Relaxed structures: Cr in Ni

A learned potential found and relaxed each structure, and DFT relaxed its atoms further wherever its forces called for that.

A periodic bicrystal of Ni with high-angle grain boundaries, with one Cr atom (CrNi87), relaxed in r2SCAN:
88
Lattice="6.9568 0 0 0 7.7779 0 -0.029 1.4908 17.7698" pbc="T T T"
Ni 1.795 1.993 0.811
Ni 5.185 1.993 0.811
Ni 0.012 5.923 0.829
Ni 3.49 5.902 0.82
Cr 0.013 3.508 1.443
Ni 3.491 3.586 1.374
Ni 1.758 7.456 1.375
Ni 5.222 7.455 1.375
Ni 0.007 1.164 2.475
Ni 3.486 1.213 2.473
Ni 1.769 5.143 2.478
Ni 5.203 5.142 2.479
Ni 3.481 3.598 3.555
Ni 0.003 3.659 3.622
Ni 1.756 7.492 3.563
Ni 5.206 7.492 3.563
Ni 1.731 2.046 4.105
Ni 5.231 2.046 4.105
Ni 0.003 5.949 4.135
Ni 3.481 5.933 4.152
Ni 0.002 0.504 4.955
Ni 3.48 0.506 4.964
Ni 1.761 4.392 4.974
Ni 5.199 4.391 4.974
Ni 0.001 2.786 5.794
Ni 3.479 2.796 5.773
Ni 1.738 6.691 5.782
Ni 5.221 6.691 5.782
Ni 1.74 1.254 6.517
Ni 5.218 1.254 6.517
Ni 0 5.138 6.52
Ni 3.479 5.146 6.533
Ni 1.741 3.586 7.295
Ni 5.216 3.586 7.295
Ni 0 7.476 7.291
Ni 3.478 7.48 7.293
Ni -0.001 2.021 8.096
Ni 3.477 2.022 8.091
Ni 1.737 5.912 8.094
Ni 5.218 5.912 8.094
Ni -0.002 4.356 8.866
Ni 3.477 4.356 8.868
Ni 1.737 8.246 8.864
Ni 5.216 8.246 8.864
Ni 1.738 2.811 9.608
Ni 5.214 2.811 9.608
Ni -0.002 6.701 9.607
Ni 3.476 6.701 9.605
Ni -0.003 1.222 10.423
Ni 3.475 1.222 10.423
Ni 1.735 5.111 10.423
Ni 5.216 5.111 10.423
Ni -0.004 3.572 11.255
Ni 3.474 3.571 11.254
Ni 1.735 7.461 11.251
Ni 5.214 7.461 11.251
Ni 1.735 2.009 11.824
Ni 5.214 2.009 11.824
Ni -0.004 5.9 11.827
Ni 3.475 5.898 11.821
Ni 1.732 4.351 12.904
Ni 5.208 4.351 12.904
Ni -0.009 8.234 12.907
Ni 3.47 8.235 12.904
Ni 1.727 1.952 14.002
Ni 5.203 1.952 14.002
Ni -0.013 5.843 14.008
Ni 3.465 5.841 14.001
Ni -0.013 3.512 14.51
Ni 3.466 3.515 14.535
Ni 1.725 7.402 14.536
Ni 5.206 7.402 14.536
Ni 1.727 5.05 15.398
Ni 5.202 5.05 15.398
Ni -0.014 8.942 15.398
Ni 3.465 8.938 15.391
Ni 1.725 2.743 16.217
Ni 5.202 2.744 16.217
Ni -0.015 6.626 16.237
Ni 3.464 6.644 16.206
Ni -0.015 4.273 16.905
Ni 3.463 4.274 16.916
Ni 1.714 8.161 16.915
Ni 5.212 8.161 16.915
Ni 3.462 1.925 17.718
Ni -0.016 1.997 17.754
Ni 1.723 5.856 17.756
Ni 5.202 5.856 17.756

A periodic bicrystal of Ni with high-angle grain boundaries, with one Cr atom (CrNi87), relaxed in r2SCAN:
88
Lattice="6.9568 0 0 0 7.7779 0 -0.029 1.4908 17.7698" pbc="T T T"
Ni 1.763 2.015 0.83
Ni 5.217 2.015 0.83
Ni 0.012 5.907 0.807
Ni 3.49 5.905 0.857
Ni 0.012 3.554 1.359
Ni 3.491 3.579 1.376
Ni 1.747 7.458 1.383
Ni 5.234 7.458 1.382
Ni 1.685 5.07 2.432
Ni 5.287 5.071 2.431
Ni 3.486 1.189 2.475
Ni 0.007 1.26 2.457
Ni 3.481 3.55 3.552
Ni 0.003 3.587 3.557
Ni 1.682 7.527 3.562
Ni 5.281 7.527 3.562
Cr 3.482 5.948 3.979
Ni 1.732 2.039 4.143
Ni 5.231 2.039 4.143
Ni 0.003 5.914 4.135
Ni 0.002 0.507 5.001
Ni 3.48 0.513 4.957
Ni 1.737 4.374 4.963
Ni 5.224 4.374 4.963
Ni 0.001 2.796 5.789
Ni 3.479 2.807 5.788
Ni 1.734 6.691 5.777
Ni 5.225 6.691 5.777
Ni 1.747 1.254 6.532
Ni 5.21 1.254 6.532
Ni 0 5.14 6.525
Ni 3.479 5.143 6.519
Ni 1.739 3.588 7.299
Ni 5.217 3.588 7.299
Ni 0 7.477 7.308
Ni 3.478 7.472 7.29
Ni -0.001 2.022 8.098
Ni 3.477 2.022 8.102
Ni 1.738 5.911 8.093
Ni 5.216 5.911 8.093
Ni -0.002 4.357 8.869
Ni 3.477 4.357 8.87
Ni 1.739 8.245 8.871
Ni 5.214 8.245 8.871
Ni 1.737 2.812 9.612
Ni 5.216 2.812 9.612
Ni -0.002 6.7 9.611
Ni 3.476 6.699 9.609
Ni -0.003 1.221 10.427
Ni 3.475 1.221 10.429
Ni 1.736 5.111 10.425
Ni 5.214 5.111 10.425
Ni -0.004 3.571 11.257
Ni 3.474 3.571 11.258
Ni 1.735 7.459 11.258
Ni 5.214 7.459 11.258
Ni 1.734 2.008 11.829
Ni 5.215 2.008 11.829
Ni -0.004 5.896 11.828
Ni 3.475 5.897 11.828
Ni 1.731 4.35 12.908
Ni 5.208 4.35 12.908
Ni -0.009 8.239 12.911
Ni 3.47 8.239 12.91
Ni 1.725 1.958 14.009
Ni 5.205 1.958 14.009
Ni -0.013 5.847 14.006
Ni 3.465 5.849 14.008
Ni -0.013 3.517 14.534
Ni 3.466 3.518 14.537
Ni 1.726 7.407 14.54
Ni 5.205 7.407 14.54
Ni 1.726 5.052 15.396
Ni 5.203 5.052 15.396
Ni -0.014 8.943 15.404
Ni 3.464 8.942 15.4
Ni 1.726 2.746 16.228
Ni 5.201 2.746 16.228
Ni -0.015 6.636 16.223
Ni 3.463 6.636 16.232
Ni -0.015 4.274 16.91
Ni 3.463 4.277 16.917
Ni 1.727 8.167 16.921
Ni 5.199 8.167 16.921
Ni 1.723 5.857 17.741
Ni 5.201 5.857 17.741
Ni -0.016 1.975 17.752
Ni 3.462 1.965 17.751

A periodic bicrystal of Ni with high-angle grain boundaries, with one Cr atom (CrNi88), relaxed in r2SCAN:
89
Lattice="6.9568 0 0 0 7.7779 0 -0.029 1.4908 17.7698" pbc="T T T"
Ni 0.011 0.502 0.019
Ni 3.496 0.502 0.019
Ni 1.754 4.389 0.036
Ni 1.753 2.046 0.858
Ni 5.231 2.042 0.861
Ni 0.01 5.934 0.887
Ni 3.494 5.934 0.887
Ni 0.004 3.597 1.391
Ni 3.503 3.596 1.391
Ni 1.753 7.498 1.397
Ni 5.232 7.507 1.428
Ni 0.015 1.239 2.483
Ni 3.481 1.239 2.483
Ni 1.748 5.116 2.489
Ni 5.227 5.118 2.488
Ni 0.008 3.607 3.559
Ni 3.479 3.607 3.559
Ni 1.743 7.491 3.559
Ni 5.221 7.491 3.58
Ni 1.744 2.043 4.107
Ni 5.222 2.046 4.102
Ni 0.005 5.928 4.115
Ni 3.483 5.928 4.115
Ni 0.009 0.504 4.944
Ni 3.476 0.504 4.945
Ni 5.221 4.389 4.946
Ni 1.743 4.392 4.953
Ni 0.006 2.804 5.756
Ni 3.477 2.804 5.756
Ni 1.742 6.686 5.756
Ni 5.22 6.684 5.769
Ni 1.741 1.26 6.486
Ni 5.22 1.266 6.457
Ni -0.002 5.142 6.497
Ni 3.484 5.142 6.497
Ni 1.74 3.59 7.273
Ni 5.219 3.587 7.264
Ni 0.003 7.478 7.253
Ni 3.478 7.478 7.253
Ni 1.74 5.908 8.041
Ni -0.002 2.028 8.051
Ni 3.481 2.028 8.051
Ni 5.218 5.91 8.081
Ni 5.218 8.269 8.745
Ni 3.507 4.351 8.831
Ni 6.927 4.351 8.83
Ni 1.739 8.251 8.799
Ni 1.738 2.788 9.572
Ni 5.217 2.811 9.59
Ni 0.015 6.697 9.554
Ni 3.462 6.696 9.554
Ni 1.737 5.05 10.271
Ni 0.009 1.235 10.362
Ni 3.467 1.234 10.362
Ni 5.216 5.111 10.471
Ni 5.217 7.519 11.007
Ni 0.009 3.54 11.217
Ni 3.464 3.539 11.216
Ni 1.737 7.498 11.153
Ni 1.737 2.001 11.823
Ni 5.216 1.958 11.809
Ni 0.196 5.864 11.791
Ni 3.275 5.862 11.791
Ni 5.21 4.104 12.924
Ni 1.732 4.278 12.928
Cr 5.211 6.403 12.88
Ni 0.022 8.206 12.904
Ni 3.442 8.205 12.907
Ni 5.206 1.915 14.021
Ni 1.728 1.953 14.018
Ni 0.139 5.817 14.054
Ni 3.319 5.819 14.054
Ni 0 3.486 14.593
Ni 3.457 3.486 14.593
Ni 1.728 7.434 14.628
Ni 5.205 7.457 14.789
Ni 5.206 5.057 15.373
Ni 1.728 5.011 15.543
Ni -0.003 8.958 15.46
Ni 3.457 8.958 15.46
Ni 5.205 2.749 16.248
Ni 1.726 2.741 16.269
Ni 0.002 6.643 16.291
Ni 3.45 6.643 16.291
Ni 3.495 4.282 16.953
Ni 6.914 4.282 16.953
Ni 1.725 8.18 16.977
Ni 5.204 8.194 17.035
Ni 5.203 5.877 17.767

A periodic bicrystal of Ni with high-angle grain boundaries, with one Cr atom (CrNi95), relaxed in r2SCAN:
96
Lattice="7.3788 0 0 0 7.3788 0 0 0 19.0574" pbc="T T T"
Ni 0.616 0.818 0.342
Ni 3.076 0.814 0.348
Ni 5.535 0.814 0.348
Ni 1.844 2.9 0.891
Ni 4.305 2.902 0.897
Ni 6.767 2.9 0.891
Ni 0.616 4.934 1.493
Ni 3.075 4.933 1.494
Ni 5.536 4.933 1.494
Ni 1.845 6.965 2.091
Ni 4.305 6.964 2.093
Ni 6.766 6.965 2.091
Ni 0.616 1.662 2.603
Ni 3.075 1.663 2.605
Ni 5.536 1.663 2.605
Ni 1.846 3.719 3.222
Ni 4.305 3.72 3.224
Ni 6.765 3.719 3.222
Ni 0.616 5.719 3.867
Ni 3.075 5.72 3.867
Ni 5.536 5.72 3.867
Ni 1.846 0.462 4.362
Ni 4.305 0.462 4.364
Ni 6.765 0.462 4.362
Ni 0.616 2.451 4.854
Ni 3.076 2.451 4.855
Ni 5.535 2.451 4.855
Ni 1.846 6.149 5.907
Ni 4.305 6.149 5.908
Ni 6.765 6.149 5.907
Ni 0.616 4.157 6.391
Ni 3.076 4.157 6.391
Ni 5.535 4.157 6.391
Ni 1.846 2.044 6.897
Ni 4.305 2.042 6.899
Ni 6.765 2.044 6.897
Ni 0.616 0.044 7.534
Ni 3.076 0.043 7.538
Ni 5.535 0.043 7.538
Ni 1.846 5.36 8.151
Ni 4.305 5.36 8.152
Ni 6.765 5.36 8.151
Ni 0.616 3.288 8.67
Ni 3.076 3.287 8.67
Ni 5.535 3.287 8.67
Ni 1.847 1.262 9.269
Ni 4.305 1.261 9.276
Ni 6.764 1.262 9.269
Ni 0.616 6.605 9.852
Ni 3.077 6.601 9.861
Ni 5.534 6.601 9.861
Ni 1.847 4.516 10.415
Ni 4.305 4.516 10.415
Ni 6.764 4.516 10.415
Ni 0.616 2.487 11.016
Ni 3.074 2.489 11.02
Ni 5.537 2.489 11.02
Ni 1.848 0.46 11.596
Ni 4.305 0.456 11.614
Ni 6.763 0.46 11.596
Ni 0.616 5.762 12.099
Ni 3.078 5.751 12.122
Ni 5.533 5.751 12.122
Ni 1.839 3.704 12.76
Ni 4.305 3.704 12.75
Ni 6.772 3.704 12.76
Ni 0.616 1.691 13.4
Ni 3.079 1.708 13.399
Ni 5.532 1.708 13.399
Ni 1.859 6.972 13.837
Ni 6.752 6.972 13.837
Ni 4.305 6.957 13.88
Ni 0.616 5.049 14.361
Ni 3.072 4.971 14.387
Ni 5.539 4.971 14.387
Ni 1.875 1.195 15.443
Ni 4.305 1.245 15.45
Ni 6.736 1.195 15.443
Cr 0.616 3.223 15.754
Ni 3.093 3.247 15.92
Ni 5.518 3.247 15.92
Ni 1.85 5.385 16.432
Ni 4.305 5.373 16.434
Ni 6.761 5.385 16.432
Ni 0.616 7.37 17.089
Ni 3.085 7.368 17.1
Ni 5.526 7.368 17.1
Ni 1.849 2.053 17.681
Ni 4.305 2.056 17.695
Ni 6.762 2.053 17.681
Ni 0.616 4.128 18.192
Ni 3.073 4.127 18.201
Ni 5.538 4.127 18.201
Ni 4.305 6.15 18.818
Ni 1.845 6.153 18.813
Ni 6.766 6.153 18.813

A periodic bicrystal of Ni with high-angle grain boundaries, with one Cr atom (CrNi99), relaxed in r2SCAN:
100
Lattice="7.3788 -2.4596 0 2.4596 7.3788 0 0 0 17.9104" pbc="T T T"
Ni 0.02 0.01 0.022
Ni 2.472 0.022 0.023
Ni 4.947 0.024 0.02
Ni 7.384 0.006 0.018
Ni 2.489 2.459 0.021
Ni 4.935 2.475 0.019
Ni 7.385 2.487 0.021
Ni 2.493 4.943 0.024
Ni 4.927 4.923 0.02
Ni 7.404 4.919 0.019
Ni 3.707 -1.217 1.714
Ni 1.246 3.703 1.71
Ni 6.175 -1.234 1.771
Ni 1.229 1.23 1.771
Ni 3.722 1.253 1.776
Ni 6.152 1.259 1.773
Ni 3.717 3.685 1.774
Ni 6.147 3.69 1.774
Ni 8.639 3.712 1.776
Ni 3.694 6.178 1.777
Ni 7.393 0.069 3.443
Ni 2.413 2.468 3.446
Ni 7.332 4.926 3.448
Ni 4.932 4.989 3.447
Ni 2.532 0.017 3.452
Ni 4.941 -0.049 3.454
Ni 7.448 2.474 3.45
Ni 2.479 4.872 3.453
Ni 0.007 0.014 3.664
Ni 4.926 2.473 3.666
Ni 3.686 -1.21 5.319
Ni 8.604 1.249 5.317
Ni 7.082 -0.759 5.529
Ni 1.669 0.308 5.53
Ni 5.191 0.806 5.537
Ni 3.234 2.199 5.538
Ni 6.59 2.767 5.53
Ni 4.624 4.16 5.531
Ni 8.155 4.659 5.537
Ni 2.732 5.726 5.536
Ni 5.383 -0.968 7.211
Ni 3.438 0.494 7.211
Ni 6.896 1.011 7.208
Ni 1.456 2.008 7.208
Ni 8.359 2.955 7.21
Ni 2.921 3.95 7.209
Ni 6.38 4.47 7.207
Ni 4.434 5.933 7.205
Ni 7.368 -2.434 7.271
Ni 4.911 2.483 7.271
Ni 3.674 -1.211 8.958
Ni 7.114 -0.703 8.97
Ni 1.72 0.272 8.963
Ni 5.154 0.745 8.962
Ni 8.594 1.25 8.962
Ni 3.168 2.234 8.956
Ni 6.642 2.734 8.957
Ni 4.659 4.22 8.959
Ni 8.091 4.689 8.966
Ni 2.701 5.663 8.959
Ni 4.895 2.489 10.647
Ni 7.367 -2.444 10.665
Ni 5.364 -0.975 10.718
Ni 3.424 0.501 10.701
Ni 6.878 1.017 10.712
Ni 1.452 2.016 10.72
Ni 8.357 2.943 10.71
Ni 2.923 3.961 10.713
Ni 6.377 4.452 10.719
Ni 4.443 5.925 10.717
Ni 1.702 0.288 12.399
Ni 5.118 0.828 12.38
Ni 3.199 2.225 12.389
Ni 6.567 2.731 12.402
Ni 4.626 4.157 12.403
Ni 8.137 4.592 12.403
Ni 2.75 5.733 12.402
Cr 7.038 -0.755 12.481
Ni 3.709 -1.229 12.622
Ni 8.611 1.288 12.623
Ni 4.923 2.474 14.273
Ni 2.489 7.361 14.312
Ni 2.547 0.014 14.49
Ni 4.969 -0.042 14.482
Ni 2.412 2.467 14.498
Ni 7.452 2.484 14.488
Ni 2.487 4.871 14.49
Ni 7.355 4.941 14.503
Ni 4.943 4.99 14.491
Ni 7.415 0.074 14.564
Ni 3.712 -1.212 16.232
Ni 6.179 -1.234 16.188
Ni 1.248 1.221 16.19
Ni 3.726 1.254 16.168
Ni 6.149 1.272 16.181
Ni 1.261 3.715 16.249
Ni 3.722 3.685 16.172
Ni 6.152 3.696 16.17
Ni 8.643 3.71 16.18
Ni 3.706 6.169 16.179
